Relaxed crystal structures

BaNbO2N (P4mm), relaxed in HSE06:
{"group": "P4mm", "cell": {"a": 4.02, "c": 4.536}, "sites": [["Ba", "1a", 0, 0, 0], ["Nb", "1b", 0.5, 0.5, 0.5076], ["N", "1b", 0.5, 0.5, 0.8996], ["O", "2c", 0.5, 0, 0.43]]}

Ba2HfNbO5N (P4mm), relaxed in HSE06:
{"group": "P4mm", "cell": {"a": 5.82, "c": 4.236}, "sites": [["Ba", "2c", 0.5, 0, 0], ["Nb", "1a", 0, 0, 0.5292], ["N", "1a", 0, 0, 0.9542], ["Hf", "1b", 0.5, 0.5, 0.4868], ["O", "1b", 0.5, 0.5, 0.9795], ["O", "4d", 0.2471, 0.2471, 0.4731]]}

Li2MgNb4O8 (R-3m), relaxed in HSE06:
{"group": "R-3m", "cell": {"a": 5.804, "c": 32.597}, "sites": [["Li", "3b", 0, 0, 0.5], ["Li", "9d", 0.5, 0, 0.5], ["Mg", "6c", 0, 0, 0.3439], ["Nb", "6c", 0, 0, 0.0849], ["Nb", "18h", 0.4999, 0.5001, 0.0875], ["O", "6c", 0, 0, 0.2854], ["O", "18h", 0.1733, 0.8267, 0.0468], ["O", "6c", 0, 0, 0.2061], ["O", "18h", 0.1649, 0.8351, 0.1268]]}

Na2MgNb4O8 (R-3m), relaxed in HSE06:
{"group": "R-3m", "cell": {"a": 5.859, "c": 34.254}, "sites": [["Na", "3b", 0, 0, 0.5], ["Na", "9d", 0.5, 0, 0.5], ["Mg", "6c", 0, 0, 0.3435], ["Nb", "6c", 0, 0, 0.0804], ["Nb", "18h", 0.4998, 0.5002, 0.0829], ["O", "6c", 0, 0, 0.2878], ["O", "18h", 0.1738, 0.8262, 0.0444], ["O", "6c", 0, 0, 0.2129], ["O", "18h", 0.1649, 0.8351, 0.12]]}

K2MgNb4O8 (R-3m), relaxed in HSE06:
{"group": "R-3m", "cell": {"a": 5.915, "c": 36.248}, "sites": [["K", "3b", 0, 0, 0.5], ["K", "9d", 0.5, 0, 0.5], ["Mg", "6c", 0, 0, 0.343], ["Nb", "6c", 0, 0, 0.0757], ["Nb", "18h", 0.4998, 0.5002, 0.0781], ["O", "6c", 0, 0, 0.2903], ["O", "18h", 0.1745, 0.8255, 0.0419], ["O", "6c", 0, 0, 0.2202], ["O", "18h", 0.1649, 0.8351, 0.1127]]}

Na2ZnNb4O8 (R-3m), relaxed in HSE06:
{"group": "R-3m", "cell": {"a": 5.861, "c": 34.317}, "sites": [["Na", "3b", 0, 0, 0.5], ["Na", "9d", 0.5, 0, 0.5], ["Zn", "6c", 0, 0, 0.3423], ["Nb", "6c", 0, 0, 0.0807], ["Nb", "18h", 0.4995, 0.5005, 0.0831], ["O", "6c", 0, 0, 0.2877], ["O", "18h", 0.174, 0.826, 0.045], ["O", "6c", 0, 0, 0.2129], ["O", "18h", 0.165, 0.835, 0.1202]]}

Li2MgTaNb3O8 (R-3m), relaxed in HSE06:
{"group": "R-3m", "cell": {"a": 5.8, "c": 32.59}, "sites": [["Li", "3b", 0, 0, 0.5], ["Li", "9d", 0.5, 0, 0.5], ["Mg", "6c", 0, 0, 0.3443], ["Ta", "6c", 0, 0, 0.0848], ["Nb", "18h", 0.5009, 0.4991, 0.0874], ["O", "6c", 0, 0, 0.2857], ["O", "18h", 0.1714, 0.8286, 0.0466], ["O", "6c", 0, 0, 0.206], ["O", "18h", 0.1629, 0.8371, 0.1268]]}

Na2MgNb4O8 (P2/m), relaxed in HSE06:
{"group": "P2/m", "cell": {"a": 5.045, "b": 2.931, "c": 11.059, "beta": 90.76}, "sites": [["Mg", "1a", 0, 0, 0], ["Na", "1c", 0, 0, 0.5], ["Na", "1h", 0.5, 0.5, 0.5], ["Nb", "2m", 0.6577, 0, 0.2352], ["Nb", "2n", 0.1612, 0.5, 0.2418], ["O", "2m", 0.3096, 0, 0.1258], ["O", "2n", 0.8396, 0.5, 0.1165], ["O", "2m", 0.3328, 0, 0.3573], ["O", "2n", 0.8262, 0.5, 0.3545]]}

Na2MgNb4O8 (P2/c), relaxed in HSE06:
{"group": "P2/c", "cell": {"a": 11.099, "b": 5.834, "c": 5.058, "beta": 90.01}, "sites": [["Mg", "2e", 0, 0.1568, 0.25], ["Na", "2f", 0.5, 0.1251, 0.25], ["Na", "2f", 0.5, 0.6248, 0.25], ["Nb", "4g", 0.2403, 0.1264, 0.9143], ["Nb", "4g", 0.2385, 0.6236, 0.9189], ["O", "4g", 0.1185, 0.1138, 0.5745], ["O", "4g", 0.1258, 0.6324, 0.5896], ["O", "4g", 0.3566, 0.1256, 0.5813], ["O", "4g", 0.3563, 0.6245, 0.5852]]}

Li3Nb4O7F (P63mc), relaxed in HSE06:
{"group": "P6_3mc", "cell": {"a": 5.791, "c": 10.572}, "sites": [["Li", "6c", 0.4912, 0.5088, 0], ["Nb", "2b", "1/3", "2/3", 0.741], ["Nb", "6c", 0.1625, 0.8375, 0.2399], ["O", "2b", "1/3", "2/3", 0.1177], ["F", "2b", "1/3", "2/3", 0.3786], ["O", "6c", 0.8304, 0.1696, 0.1184], ["O", "6c", 0.8315, 0.1685, 0.3615]]}

Na2CaNb4O8 (P-62m), relaxed in HSE06:
{"group": "P-62m", "cell": {"a": 10.162, "c": 5.832}, "sites": [["Ca", "3f", 0.4995, 0, 0], ["Na", "6j", 0.1592, 0.3171, 0], ["Nb", "3g", 0.8347, 0, 0.5], ["Nb", "3g", 0.3324, 0, 0.5], ["Nb", "6k", 0.8319, 0.4993, 0.5], ["O", "6i", 0.1674, 0, 0.2835], ["O", "6i", 0.6659, 0, 0.2742], ["O", "12l", 0.164, 0.4979, 0.278]]}

Li2CaNb4O8 (P-62m), relaxed in HSE06:
{"group": "P-62m", "cell": {"a": 10.093, "c": 5.629}, "sites": [["Ca", "3f", 0.5, 0, 0], ["Li", "6j", 0.1484, 0.2942, 0], ["Nb", "3g", 0.8353, 0, 0.5], ["Nb", "3g", 0.3328, 0, 0.5], ["Nb", "6k", 0.8318, 0.5003, 0.5], ["O", "6i", 0.1695, 0, 0.267], ["O", "6i", 0.6717, 0, 0.2637], ["O", "12l", 0.1652, 0.4974, 0.273]]}

Na2CaNb4O8 (P2/c), relaxed in HSE06:
{"group": "P2/c", "cell": {"a": 11.684, "b": 5.855, "c": 5.083, "beta": 90.71}, "sites": [["Ca", "2e", 0, 0.1876, 0.25], ["Na", "2f", 0.5, 0.1247, 0.25], ["Na", "2f", 0.5, 0.6256, 0.25], ["Nb", "4g", 0.2523, 0.126, 0.9083], ["Nb", "4g", 0.2531, 0.6247, 0.9104], ["O", "4g", 0.139, 0.1189, 0.572], ["O", "4g", 0.1455, 0.6228, 0.5736], ["O", "4g", 0.3632, 0.1242, 0.5787], ["O", "4g", 0.3641, 0.6253, 0.5797]]}

Na2CaNb4O8 (Cmce), relaxed in HSE06:
{"group": "Cmce", "cell": {"a": 5.856, "b": 10.221, "c": 11.597}, "sites": [["Ca", "4a", 0, 0, 0], ["Na", "8c", 0.25, 0.25, 0], ["Nb", "8f", 0, 0.1652, 0.2534], ["Nb", "8e", 0.25, 0.4152, 0.25], ["O", "8f", 0, 0.3292, 0.1425], ["O", "8f", 0, 0.8334, 0.1347], ["O", "16g", 0.2443, 0.0826, 0.1389]]}
